Relaxed structures from a DFT study of these cases:
- the reaction Cd* + F* + Al(CH3)3(g) → Cd(CH3)* + AlF(CH3)2(g) at a top Cd atom (originally bonded to 7 F) on CdF2(111)
- the etch reaction CdF2(s) + CH4(g) → CdF(CH3)(g) + HF(g) of bulk CdF2 (Fm-3m)
- the reaction Cd* + 2 F* + Al(CH3)3(g) → Cd vacancy + CdF(CH3)(g) + AlF(CH3)2(g) at a top Cd atom (originally bonded to 7 F) on CdF2(111)
- a top Cd atom (originally bonded to 7 F) carrying 1 CH3 (the surface has 1 F fewer) on CdF2(111)
- the reaction Cd* + 2 F* + CH4(g) → Cd vacancy + CdF(CH3)(g) + HF(g) at a top Cd atom (originally bonded to 7 F) on CdF2(111)
- the reaction Cd* + F* + CH4(g) → Cd(CH3)* + HF(g) at a top Cd atom (originally bonded to 7 F) on CdF2(111)
- the reaction Cd(CH3)* + F* → Cd vacancy + CdF(CH3)(g) at a top Cd atom (originally bonded to 7 F) on CdF2(111)
- the reaction Cd* + 2 F* → Cd vacancy + CdF2(g) at a top Cd atom (originally bonded to 7 F) on CdF2(111)

They can include metastable forms and reference structures, such as a clean host or a free molecule. Learned potentials proposed many of the starting structures, and made any amorphous part.

A slab (35 Cd and 70 F atoms), relaxed in r2SCAN+rVV10 with the first 24 atoms held:
105
Lattice="13.1402 0 0 6.5701 11.3798 0 0 0 27.5" pbc="T T F"
F 0 -0.001 6.001
F 6.57 0 6.001
F 3.285 1.897 6.001
F 9.856 1.896 6
F 6.569 3.794 6.001
F 13.14 3.795 6.001
F 3.284 5.689 6.001
F 9.854 5.689 6.001
F 6.571 7.588 6.001
F 13.14 7.586 6.001
F 9.855 9.484 6
F 16.425 9.484 6.001
Cd 2.191 0 6.79
Cd 8.761 0 6.79
Cd 5.476 1.897 6.79
Cd 12.045 1.897 6.79
Cd 2.19 3.793 6.79
Cd 8.761 3.793 6.791
Cd 5.476 5.689 6.791
Cd 12.046 5.69 6.79
Cd 8.76 7.586 6.79
Cd 15.331 7.586 6.79
Cd 5.476 9.483 6.79
Cd 12.046 9.483 6.789
F 1.083 1.876 7.548
F 4.391 3.774 7.546
F 7.688 5.69 7.549
F 4.376 0.011 7.569
F 10.947 0 7.556
F 7.659 1.907 7.569
F 10.924 3.804 7.585
F 14.257 5.69 7.582
F 4.371 7.567 7.581
F 10.952 7.59 7.555
F 7.669 9.512 7.585
F 14.239 9.477 7.564
F 8.722 0.031 9.107
F 5.502 1.85 9.149
F 12.035 1.915 9.103
F 2.183 3.73 9.084
F 5.533 5.665 9.085
F 12.108 5.702 9.114
F 8.75 7.604 9.102
F 15.334 7.583 9.146
F 18.574 9.434 9.114
F 12.037 9.531 9.108
F 2.242 0.073 9.162
F 8.672 3.786 9.162
Cd 10.944 0.015 9.844
Cd 4.364 3.821 9.816
Cd 10.941 7.6 9.844
Cd 4.385 0.021 9.937
Cd 1.092 1.891 9.879
Cd 7.645 1.904 9.937
Cd 10.977 3.813 9.892
Cd 7.671 5.69 9.88
Cd 7.634 9.47 9.892
Cd 14.248 9.462 9.872
Cd 14.29 5.683 9.978
Cd 4.36 7.536 9.978
F 3.332 5.609 10.604
F 9.91 5.688 10.592
F 13.104 7.669 10.644
F 16.373 9.556 10.644
F 6.545 11.331 10.591
F 9.844 1.93 10.655
F 13.179 3.776 10.678
F 6.566 7.545 10.677
F 9.832 9.51 10.656
F 3.42 2.061 10.848
F 6.36 3.759 10.849
F 13.204 11.271 10.783
F 1.071 1.749 12.116
F 7.805 5.637 12.116
F 10.989 0.09 12.156
F 11.008 3.826 12.206
F 10.854 7.598 12.156
F 7.608 9.45 12.206
F 7.687 1.893 12.257
F 14.082 5.753 12.267
F 17.544 7.75 12.268
F 10.943 11.358 12.256
F 14.42 9.165 12.542
Cd 12.953 7.525 12.928
Cd 16.574 9.614 12.929
Cd 9.914 1.938 12.984
Cd 13.193 3.792 13.017
Cd 9.861 5.686 12.998
Cd 6.546 7.54 13.017
Cd 9.79 9.453 12.984
Cd 13.159 11.348 13.02
Cd 6.571 11.373 12.998
Cd 3.176 1.778 13.104
Cd 6.728 3.829 13.105
F 5.372 2.075 13.584
F 8.763 0.01 13.739
F 12.037 9.485 13.739
F 12.057 1.906 13.783
F 8.875 3.764 13.848
F 8.748 7.582 13.783
F 8.729 11.266 13.848
F 1.992 3.363 13.933
F 5.949 5.647 13.935
F 11.937 5.745 13.868
F 18.621 9.607 13.868

A slab (35 Cd and 70 F atoms), relaxed in r2SCAN+rVV10 with the first 24 atoms held:
105
Lattice="13.1402 0 0 6.5701 11.3798 0 0 0 27.5" pbc="T T F"
F 0 -0.001 6.001
F 6.57 0 6.001
F 3.285 1.897 6.001
F 9.856 1.896 6
F 6.569 3.794 6.001
F 13.14 3.795 6.001
F 3.284 5.689 6.001
F 9.854 5.689 6.001
F 6.571 7.588 6.001
F 13.14 7.586 6.001
F 9.855 9.484 6
F 16.425 9.484 6.001
Cd 2.191 0 6.79
Cd 8.761 0 6.79
Cd 5.476 1.897 6.79
Cd 12.045 1.897 6.79
Cd 2.19 3.793 6.79
Cd 8.761 3.793 6.791
Cd 5.476 5.689 6.791
Cd 12.046 5.69 6.79
Cd 8.76 7.586 6.79
Cd 15.331 7.586 6.79
Cd 5.476 9.483 6.79
Cd 12.046 9.483 6.789
F 10.975 0.017 7.55
F 4.383 3.789 7.546
F 10.923 7.573 7.548
F 1.097 1.902 7.55
F 7.659 1.881 7.574
F 10.934 3.796 7.566
F 7.66 5.691 7.551
F 14.245 5.713 7.581
F 17.496 7.589 7.579
F 14.256 9.447 7.607
F 7.671 9.498 7.566
F 10.968 11.377 7.575
F 2.255 0.044 9.118
F 5.487 1.877 9.131
F 12.08 1.968 9.121
F 8.689 3.758 9.119
F 15.316 3.83 9.101
F 5.451 5.721 9.101
F 12.053 5.683 9.102
F 8.682 7.593 9.122
F 12.047 9.434 9.103
F 5.477 9.473 9.102
F 15.372 11.354 9.104
F 15.355 7.545 9.22
Cd 10.98 0.03 9.835
Cd 4.407 3.748 9.811
Cd 10.909 7.576 9.835
Cd 1.109 1.921 9.851
Cd 10.921 3.801 9.886
Cd 7.637 5.691 9.852
Cd 14.242 5.718 9.938
Cd 17.494 7.595 9.938
Cd 7.674 9.513 9.885
Cd 7.659 1.828 9.972
Cd 14.241 9.474 9.994
Cd 11.012 11.35 9.97
F 0.052 0.012 10.588
F 9.865 1.903 10.645
F 9.819 5.651 10.588
F 9.845 9.476 10.644
F 13.182 11.306 10.625
F 3.283 2.002 10.673
F 6.481 3.849 10.674
F 13.181 3.917 10.743
F 6.443 7.613 10.743
F 13.102 7.566 10.679
F 16.463 9.506 10.68
F 3.381 5.525 10.752
F 11.087 0.091 12.088
F 14.148 1.92 12.141
F 7.691 5.78 12.14
F 10.804 7.513 12.087
F 10.919 3.806 12.204
F 7.671 9.516 12.203
F 4.2 0.016 12.264
F 7.735 2.059 12.268
F 14.407 5.885 12.462
F 17.267 7.536 12.463
F 14.526 8.981 12.484
F 4.608 3.402 12.683
Cd 3.094 1.771 12.941
Cd 6.778 3.901 12.94
Cd 13.125 0.037 12.99
Cd 9.882 1.934 13.032
Cd 13.111 3.836 13.013
Cd 3.446 5.413 12.967
Cd 9.832 5.723 12.991
Cd 6.548 7.635 13.013
Cd 12.902 7.603 12.972
Cd 9.809 9.478 13.03
Cd 16.531 9.699 12.973
F 12.095 1.97 13.812
F 2.172 3.724 13.753
F 5.546 5.674 13.753
F 12.016 5.667 13.765
F 8.672 7.579 13.813
F 5.51 9.499 13.765
F 2.04 0.036 13.889
F 8.805 3.942 13.89
F 9.376 0.092 14.056
F 11.659 8.996 14.054
